Relaxed crystal structures

La3CuO6 (P2/m), relaxed in r2SCAN+U:
{"group": "P2/m", "cell": {"a": 3.984, "b": 5.61, "c": 6.849, "beta": 103.68}, "sites": [["La", "1a", 0, 0, 0], ["La", "2n", 0.3854, 0.5, 0.7192], ["Cu", "1c", 0, 0, 0.5], ["O", "2j", 0.5, 0.2545, 0], ["O", "4o", 0.1299, 0.2376, 0.3434]]}

LiCuV2O6 (R3), relaxed in r2SCAN+U:
{"group": "R3", "cell": {"a": 4.918, "c": 14.091}, "sites": [["Cu", "3a", 0, 0, 0.141], ["Li", "3a", 0, 0, 0.8546], ["V", "3a", 0, 0, 0.3549], ["V", "3a", 0, 0, 0.6403], ["O", "9b", 0.0059, 0.3718, 0.9224], ["O", "9b", 0.9942, 0.6269, 0.0739]]}
